Relaxed structures: P63/mmc Ti2InN(0001) on P-6m2 MoC(10-10)

12 cells of Ti2InN(0001) on 12 of MoC(10-10), with [1-210] along [1-211]; the film is strained by +2.5% and −1.6% in the plane and −0.1% along its normal. The learned potential PET-MAD placed the film on the substrate, for up to three pairs of terminations. DFT then relaxed up to 6 Å on each side of the interface, with the rest of the substrate held and the rest of the film rigid, and the same atoms of each slab alone.

The interface (60 C, 24 In, 60 Mo, 24 N and 48 Ti atoms), relaxed in r2SCAN+rVV10:
216
Lattice="2.8197 8.7263 0 -11.2787 0 0 0 0 38.4" pbc="T T F"
Mo -8.46 2.904 7.146
Mo -5.64 2.904 7.146
Mo -2.82 2.904 7.146
Mo -0.001 2.904 7.146
Mo -8.46 5.813 7.146
Mo -5.64 5.813 7.146
Mo -2.82 5.813 7.146
Mo -0.001 5.813 7.146
Mo -5.64 8.722 7.146
Mo -2.82 8.722 7.146
Mo -0.001 8.722 7.146
Mo 2.819 8.722 7.146
C -9.871 1.449 7.846
C -7.051 1.449 7.846
C -4.232 1.449 7.846
C -1.412 1.449 7.846
C -7.051 4.358 7.846
C -4.232 4.358 7.846
C -1.412 4.358 7.846
C 1.408 4.358 7.846
C -7.051 7.267 7.846
C -4.232 7.267 7.846
C -1.412 7.267 7.846
C 1.408 7.267 7.846
Mo -8.46 1.454 9.57
Mo -5.64 1.454 9.57
Mo -2.82 1.454 9.57
Mo -0.001 1.454 9.57
Mo -8.46 4.363 9.57
Mo -5.64 4.363 9.57
Mo -2.821 4.363 9.57
Mo -0.001 4.363 9.57
Mo -8.46 7.271 9.57
Mo -5.64 7.271 9.57
Mo -2.821 7.271 9.57
Mo -0.001 7.271 9.57
C -9.873 0 10.414
C -7.054 0 10.414
C -4.234 0 10.414
C -1.414 0 10.414
C -9.873 2.909 10.414
C -7.054 2.909 10.414
C -4.234 2.909 10.414
C -1.414 2.909 10.414
C -7.054 5.817 10.414
C -4.234 5.817 10.414
C -1.414 5.817 10.414
C 1.406 5.817 10.414
Mo -8.459 0 12.089
Mo -5.639 0 12.089
Mo -2.82 0 12.089
Mo 0 0 12.089
Mo -8.459 2.909 12.089
Mo -5.639 2.909 12.089
Mo -2.82 2.909 12.089
Mo 0 2.909 12.089
Mo -8.459 5.817 12.089
Mo -5.639 5.817 12.089
Mo -2.82 5.817 12.089
Mo 0 5.817 12.089
C -9.869 1.454 12.929
C -7.049 1.454 12.929
C -4.229 1.454 12.929
C -1.41 1.454 12.929
C -7.049 4.363 12.929
C -4.229 4.363 12.929
C -1.41 4.363 12.929
C 1.41 4.363 12.929
C -7.049 7.272 12.929
C -4.229 7.272 12.929
C -1.41 7.272 12.929
C 1.41 7.272 12.929
Mo -5.642 1.45 14.589
Mo -8.463 1.452 14.615
Mo -2.817 1.459 14.599
Mo -0.001 1.457 14.618
Mo -8.463 4.367 14.587
Mo -5.637 4.374 14.597
Mo -2.82 4.365 14.615
Mo -0.006 4.356 14.607
Mo -8.46 7.279 14.6
Mo -5.641 7.279 14.623
Mo -2.826 7.269 14.615
Mo -0.004 7.266 14.588
C -4.232 0.005 15.396
C -1.413 0.011 15.423
C -7.053 2.916 15.404
C -4.213 2.923 15.413
C -7.053 5.819 15.432
C -1.423 5.804 15.444
C 1.397 5.804 15.399
C -7.053 0.011 15.47
C -9.879 2.897 15.45
C -1.409 2.909 15.487
C -4.234 5.829 15.474
C -7.048 8.721 15.48
Mo -5.64 2.927 17.031
Mo -5.629 0.011 17.117
Mo -8.439 2.917 17.073
Mo -8.471 5.817 17.062
Mo -5.658 5.828 17.142
Mo -0.005 5.818 17.101
Mo -0.012 8.71 17.059
Mo 2.8 8.72 17.146
Mo -8.463 0.023 17.174
Mo -2.839 2.896 17.154
Mo 0.007 2.911 17.17
Mo -2.832 5.811 17.163
C -1.43 7.262 17.722
C 1.4 7.262 17.696
C -4.264 1.48 17.804
C -9.793 4.326 17.886
C -6.997 4.345 17.9
C -1.533 1.374 18.006
C -1.33 4.387 18.041
C -7.117 7.208 17.981
C -4.229 7.361 18.048
C -7.049 1.59 18.076
C -4.248 4.372 18.097
C -9.935 1.381 18.157
Ti -3.405 1.09 19.638
Ti -8.706 2.325 19.646
Ti -5.656 3.282 19.575
Ti -7.62 5.396 19.628
Ti 1.42 7.576 19.648
Ti -6.649 0.243 19.683
Ti -0.369 1.679 19.675
Ti -2.6 4.023 19.685
Ti 0.396 4.607 19.658
Ti -4.563 6.065 19.704
Ti -1.597 6.837 19.675
Ti -6.854 8.319 19.703
N -5.244 1.525 20.762
N -2.143 2.278 20.834
N 0.89 2.975 20.816
N -7.366 3.659 20.794
N 1.824 5.857 20.762
N -6.352 6.599 20.829
N -0.297 8.048 20.78
N -0.054 0.037 20.855
N -8.264 0.748 20.858
N -4.283 4.411 20.933
N -1.237 5.148 20.889
N -3.317 7.322 20.874
Ti -1.791 0.539 21.896
Ti -9.99 1.263 21.939
Ti -6.935 1.99 21.922
Ti -3.914 2.689 21.892
Ti -0.842 3.428 21.923
Ti -9.06 4.173 21.866
Ti -6.026 4.872 21.902
Ti -2.948 5.626 21.947
Ti 0.117 6.349 21.902
Ti -8.115 7.05 21.895
Ti -5.067 7.788 21.937
Ti -2.008 8.566 21.882
In -6.546 0.262 24.287
In -3.491 0.989 24.287
In -0.437 1.716 24.287
In -8.661 2.444 24.287
In -5.606 3.171 24.287
In -2.551 3.898 24.287
In 0.503 4.625 24.287
In -7.721 5.353 24.287
In -4.666 6.08 24.287
In -1.612 6.807 24.287
In 1.443 7.534 24.287
In -6.781 8.261 24.287
Ti -1.77 0.508 26.64
Ti -9.994 1.236 26.64
Ti -6.939 1.963 26.64
Ti -3.885 2.69 26.64
Ti -0.83 3.417 26.64
Ti -9.054 4.144 26.64
Ti -5.999 4.872 26.64
Ti -2.945 5.599 26.64
Ti 0.11 6.326 26.64
Ti -8.114 7.053 26.64
Ti -5.059 7.78 26.64
Ti -2.005 8.508 26.64
N -0.048 0.031 27.734
N -8.272 0.758 27.734
N -5.217 1.485 27.734
N -2.162 2.213 27.734
N 0.892 2.94 27.734
N -7.332 3.667 27.734
N -4.277 4.394 27.734
N -1.222 5.121 27.734
N 1.832 5.849 27.734
N -6.392 6.576 27.734
N -3.337 7.303 27.734
N -0.283 8.03 27.734
Ti -6.547 0.277 28.835
Ti -3.493 1.004 28.835
Ti -0.438 1.732 28.835
Ti -8.662 2.459 28.835
Ti -5.607 3.186 28.835
Ti -2.553 3.913 28.835
Ti 0.502 4.64 28.835
Ti -7.722 5.368 28.835
Ti -4.667 6.095 28.835
Ti -1.613 6.822 28.835
Ti 1.442 7.549 28.835
Ti -6.782 8.276 28.835
In -1.76 0.518 31.291
In -9.985 1.245 31.291
In -6.93 1.972 31.291
In -3.875 2.7 31.291
In -0.821 3.427 31.291
In -9.045 4.154 31.291
In -5.99 4.881 31.291
In -2.935 5.608 31.291
In 0.119 6.336 31.291
In -8.105 7.063 31.291
In -5.05 7.79 31.291
In -1.996 8.517 31.291

The strained slab of P63/mmc Ti2InN(0001) alone (24 In, 24 N and 48 Ti atoms), relaxed in r2SCAN+rVV10:
96
Lattice="2.8197 8.7263 0 -11.2787 0 0 0 0 25.6" pbc="T T F"
Ti -6.599 0.304 6.989
Ti -3.545 1.03 6.989
Ti -0.49 1.758 6.989
Ti -8.714 2.485 6.989
Ti -5.66 3.212 6.989
Ti -2.605 3.94 6.989
Ti 0.449 4.667 6.989
Ti -7.774 5.394 6.989
Ti -4.72 6.121 6.989
Ti -1.666 6.848 6.989
Ti 1.39 7.575 6.989
Ti -6.835 8.303 6.989
N -0.094 0.059 8.076
N -8.318 0.786 8.076
N -5.263 1.513 8.076
N -2.209 2.24 8.076
N 0.846 2.967 8.076
N -7.378 3.695 8.076
N -4.324 4.422 8.076
N -1.269 5.149 8.076
N 1.786 5.876 8.076
N -6.438 6.603 8.076
N -3.384 7.331 8.076
N -0.329 8.058 8.076
Ti -1.816 0.541 9.18
Ti -10.04 1.269 9.18
Ti -6.985 1.996 9.18
Ti -3.931 2.723 9.18
Ti -0.876 3.45 9.18
Ti -9.1 4.177 9.18
Ti -6.045 4.905 9.18
Ti -2.991 5.632 9.18
Ti 0.064 6.359 9.18
Ti -8.16 7.086 9.18
Ti -5.105 7.813 9.18
Ti -2.051 8.541 9.18
In -6.59 0.282 11.562
In -3.536 1.009 11.562
In -0.481 1.736 11.562
In -8.705 2.463 11.562
In -5.65 3.19 11.562
In -2.596 3.918 11.562
In 0.459 4.645 11.562
In -7.765 5.372 11.562
In -4.711 6.099 11.562
In -1.656 6.826 11.562
In 1.399 7.554 11.562
In -6.825 8.281 11.562
Ti -1.814 0.528 13.915
Ti -10.038 1.255 13.915
Ti -6.984 1.982 13.915
Ti -3.929 2.709 13.915
Ti -0.874 3.437 13.915
Ti -9.098 4.164 13.915
Ti -6.044 4.891 13.915
Ti -2.989 5.618 13.915
Ti 0.066 6.345 13.915
Ti -8.159 7.073 13.915
Ti -5.104 7.8 13.915
Ti -2.049 8.527 13.915
N -0.092 0.051 15.009
N -8.316 0.778 15.009
N -5.261 1.505 15.009
N -2.207 2.232 15.009
N 0.848 2.959 15.009
N -7.376 3.687 15.009
N -4.321 4.414 15.009
N -1.267 5.141 15.009
N 1.788 5.868 15.009
N -6.436 6.595 15.009
N -3.381 7.322 15.009
N -0.327 8.05 15.009
Ti -6.592 0.297 16.11
Ti -3.537 1.024 16.11
Ti -0.482 1.751 16.11
Ti -8.706 2.478 16.11
Ti -5.652 3.205 16.11
Ti -2.597 3.933 16.11
Ti 0.458 4.66 16.11
Ti -7.766 5.387 16.11
Ti -4.712 6.114 16.11
Ti -1.657 6.841 16.11
Ti 1.398 7.569 16.11
Ti -6.827 8.296 16.11
In -1.805 0.538 18.566
In -10.029 1.265 18.566
In -6.974 1.992 18.566
In -3.92 2.719 18.566
In -0.865 3.446 18.566
In -9.089 4.173 18.566
In -6.034 4.901 18.566
In -2.98 5.628 18.566
In 0.075 6.355 18.566
In -8.149 7.082 18.566
In -5.095 7.809 18.566
In -2.04 8.537 18.566
